Relaxed structures from a DFT study of Cl in place of one Ir atom 3.5 Å below the Si-terminated IrSi(011) surface; axes b < a < c

They can include metastable forms, forms that only their symmetry keeps from distorting, and reference structures, such as a clean host or a free molecule. Many lattices were held, and may come from another functional. Learned potentials proposed many of the starting structures, and made any amorphous part.

A slab (1 Cl, 31 Ir and 32 Si atoms), relaxed in rev-vdW-DF2 with the first 20 atoms held:
64
Lattice="9.0045 0 0 -2.1388 8.7468 0 0 0 24.1" pbc="T T F"
Si 1.628 0.965 5.5
Si 7.384 2.563 5.5
Si 5.061 5.339 5.5
Si 1.812 6.936 5.5
Ir 3.87 0.513 6.288
Ir 8.356 0.492 6.288
Ir 2.784 4.865 6.288
Ir 7.303 4.887 6.288
Ir 0.675 2.987 6.55
Ir 5.194 3.008 6.55
Ir -0.377 7.381 6.55
Ir 4.108 7.36 6.55
Si 6.166 0.937 7.338
Si 2.918 2.535 7.338
Si 0.594 5.311 7.338
Si 6.351 6.908 7.338
Si 2.835 0.018 8.418
Si 8.591 1.615 8.418
Si 6.268 4.391 8.418
Si 3.02 5.989 8.418
Ir -0.473 3.928 9.237
Ir 4.003 3.909 9.244
Ir -1.57 8.287 9.247
Ir 2.954 8.303 9.236
Ir 1.882 2.034 9.463
Ir 6.408 2.065 9.462
Ir 0.851 6.434 9.462
Ir 5.318 6.406 9.47
Si 4.141 1.585 10.224
Si -1.411 5.966 10.214
Si 1.801 4.35 10.256
Si 5.226 8.729 10.25
Si 0.763 0.709 11.342
Si 7.436 3.465 11.333
Si 4.176 5.097 11.33
Si 1.89 7.845 11.352
Ir 5.135 3.033 12.126
Ir -0.397 7.377 12.122
Ir 0.657 3.016 12.166
Ir 4.118 7.388 12.18
Ir 3.062 1.131 12.303
Ir 7.557 1.144 12.336
Ir 6.479 5.507 12.253
Ir 2 5.503 12.369
Si 2.965 3.451 13.147
Si -0.314 5.054 13.149
Si 6.413 7.821 13.114
Si 5.285 0.684 13.171
Si -0.372 2.461 14.338
Si 5.497 4.111 14.277
Si 3.073 6.652 14.332
Si -0.118 8.54 14.267
Ir 5.39 6.41 14.844
Ir 2.055 2.188 14.884
Ir 6.35 1.955 15.026
Ir 0.806 6.321 14.957
Ir 4.251 0.094 15.208
Ir 8.802 0.196 15.187
Ir 7.687 4.516 15.236
Si 1.035 4.116 15.719
Si -1.366 6.883 15.827
Si 4.365 8.386 15.777
Si 4.139 2.39 15.951
Cl 4.214 3.149 17.883

A slab (1 Cl, 31 Ir and 32 Si atoms), relaxed in rev-vdW-DF2 with the first 20 atoms held:
64
Lattice="9.0045 0 0 -2.1388 8.7468 0 0 0 24.1" pbc="T T F"
Si 1.628 0.965 5.5
Si 7.384 2.563 5.5
Si 5.061 5.339 5.5
Si 1.812 6.936 5.5
Ir 3.87 0.513 6.288
Ir 8.356 0.492 6.288
Ir 2.784 4.865 6.288
Ir 7.303 4.887 6.288
Ir 0.675 2.987 6.55
Ir 5.194 3.008 6.55
Ir -0.377 7.381 6.55
Ir 4.108 7.36 6.55
Si 6.166 0.937 7.338
Si 2.918 2.535 7.338
Si 0.594 5.311 7.338
Si 6.351 6.908 7.338
Si 2.835 0.018 8.418
Si 8.591 1.615 8.418
Si 6.268 4.391 8.418
Si 3.02 5.989 8.418
Ir -0.477 3.934 9.231
Ir -1.569 8.279 9.244
Ir 2.96 8.298 9.249
Ir 3.996 3.914 9.255
Ir 6.413 2.066 9.433
Ir 1.88 2.029 9.454
Ir 0.856 6.427 9.482
Ir 5.316 6.406 9.475
Si 4.147 1.584 10.2
Si 1.794 4.345 10.246
Si -1.417 5.969 10.209
Si 5.23 8.736 10.248
Si 0.744 0.714 11.342
Si 7.437 3.489 11.335
Si 4.171 5.116 11.352
Si 1.878 7.852 11.359
Ir 5.142 3.026 12.049
Ir 0.669 3.039 12.114
Ir -0.4 7.396 12.134
Ir 4.112 7.414 12.177
Ir 3.04 1.147 12.252
Ir 7.551 1.179 12.319
Ir 6.468 5.526 12.264
Ir 1.965 5.564 12.379
Si 2.951 3.423 13.084
Si -0.297 5.12 13.137
Si 6.405 7.84 13.115
Si 5.269 0.723 13.164
Si 5.512 4.094 14.213
Si -0.319 2.431 14.305
Si 2.908 6.832 14.349
Si -0.012 8.394 14.308
Ir 1.992 2.031 14.932
Ir 5.352 6.433 14.86
Ir 6.442 1.971 15.013
Ir 3.206 4.579 15.101
Ir 4.258 0.149 15.229
Ir 8.903 0.111 15.18
Ir 7.752 4.606 15.191
Si 0.964 4.117 15.692
Si 4.406 8.424 15.746
Si 4.22 2.527 15.798
Si -1.569 6.758 16.079
Cl -1.188 6.963 18.114

A slab (1 Cl, 31 Ir and 32 Si atoms), relaxed in rev-vdW-DF2 with the first 20 atoms held:
64
Lattice="9.0045 0 0 -2.1388 8.7468 0 0 0 24.1" pbc="T T F"
Si 1.628 0.965 5.5
Si 7.384 2.563 5.5
Si 5.061 5.339 5.5
Si 1.812 6.936 5.5
Ir 3.87 0.513 6.288
Ir 8.356 0.492 6.288
Ir 2.784 4.865 6.288
Ir 7.303 4.887 6.288
Ir 0.675 2.987 6.55
Ir 5.194 3.008 6.55
Ir -0.377 7.381 6.55
Ir 4.108 7.36 6.55
Si 6.166 0.937 7.338
Si 2.918 2.535 7.338
Si 0.594 5.311 7.338
Si 6.351 6.908 7.338
Si 2.835 0.018 8.418
Si 8.591 1.615 8.418
Si 6.268 4.391 8.418
Si 3.02 5.989 8.418
Ir -0.479 3.933 9.218
Ir -1.577 8.289 9.205
Ir 2.93 8.329 9.165
Ir 4.004 3.955 9.264
Ir 6.444 2.045 9.443
Ir 1.91 2.038 9.486
Ir 0.817 6.43 9.456
Ir 5.31 6.425 9.464
Si 4.179 1.643 10.253
Si -1.447 5.932 10.311
Si 5.214 8.7 10.325
Si 1.796 4.334 10.383
Si 2.311 7.268 11.18
Si 0.798 0.559 11.313
Si 7.653 3.326 11.369
Si 4.409 4.936 11.425
Ir 5.327 2.787 12.14
Cl 3.358 0.283 12.21
Ir 0.899 2.81 12.293
Ir -0.272 7.274 12.277
Ir 4.35 7.201 12.391
Ir 7.745 1.006 12.453
Ir 6.746 5.309 12.468
Ir 2.21 5.308 12.592
Si 3.188 3.11 13.208
Si -0.083 4.852 13.348
Si 6.613 7.687 13.308
Si 5.586 0.65 13.42
Si 5.74 3.846 14.367
Si -0.113 2.212 14.463
Si 3.284 6.628 14.495
Si 0.082 8.202 14.59
Ir 2.208 1.812 15.075
Ir 5.624 6.203 15.067
Ir 3.48 4.319 15.249
Ir 1.044 6.093 15.221
Ir 6.67 1.734 15.31
Ir 7.928 4.255 15.425
Ir -2.11 8.698 15.423
Ir 2.337 8.673 15.405
Si 4.444 2.282 15.937
Si 1.213 3.807 15.936
Si -1.178 6.576 16.016
Si 4.615 8.177 15.996

A slab (1 Cl, 31 Ir and 32 Si atoms), relaxed in rev-vdW-DF2 with the first 20 atoms held:
64
Lattice="9.0045 0 0 -2.1388 8.7468 0 0 0 24.1" pbc="T T F"
Si 1.628 0.965 5.5
Si 7.384 2.563 5.5
Si 5.061 5.339 5.5
Si 1.812 6.936 5.5
Ir 3.87 0.513 6.288
Ir 8.356 0.492 6.288
Ir 2.784 4.865 6.288
Ir 7.303 4.887 6.288
Ir 0.675 2.987 6.55
Ir 5.194 3.008 6.55
Ir -0.377 7.381 6.55
Ir 4.108 7.36 6.55
Si 6.166 0.937 7.338
Si 2.918 2.535 7.338
Si 0.594 5.311 7.338
Si 6.351 6.908 7.338
Si 2.835 0.018 8.418
Si 8.591 1.615 8.418
Si 6.268 4.391 8.418
Si 3.02 5.989 8.418
Ir -0.464 3.916 9.237
Ir -1.561 8.284 9.245
Ir 4.002 3.956 9.295
Ir 2.915 8.347 9.309
Ir 6.407 2.064 9.429
Ir 0.824 6.434 9.367
Ir 1.92 2.052 9.492
Ir 5.312 6.439 9.484
Si 7.548 5.894 10.202
Si 4.143 1.632 10.317
Si 7.383 0.024 10.35
Si 1.815 4.41 10.357
Si 0.857 0.713 11.277
Si 7.518 3.361 11.345
Si 2.02 7.401 11.269
Si 4.288 5.041 11.42
Ir -0.372 7.18 11.893
Ir 5.212 2.81 12.115
Ir 0.81 3.015 12.154
Ir 4.191 7.391 12.329
Ir 6.557 5.355 12.359
Ir 7.828 1.054 12.521
Ir 2.157 5.428 12.64
Cl 2.879 0.252 13.004
Si 3.082 3.212 13.245
Si 6.63 7.692 13.206
Si -0.148 5.078 13.304
Si 5.536 0.743 13.355
Si 5.75 3.987 14.283
Si 0.029 2.368 14.374
Si 3.235 6.809 14.483
Ir 5.578 6.357 14.967
Ir 6.728 1.894 15.179
Ir 3.502 4.48 15.213
Ir 0.089 0.091 15.305
Ir 2.213 1.994 15.377
Ir -1.023 4.354 15.367
Ir 1.073 6.284 15.399
Ir 4.627 0.082 15.578
Si -1.257 6.632 15.793
Si 4.556 2.491 15.934
Si 1.242 4.003 16.003
Si 4.73 8.345 15.98
Si 0.202 8.459 16.001
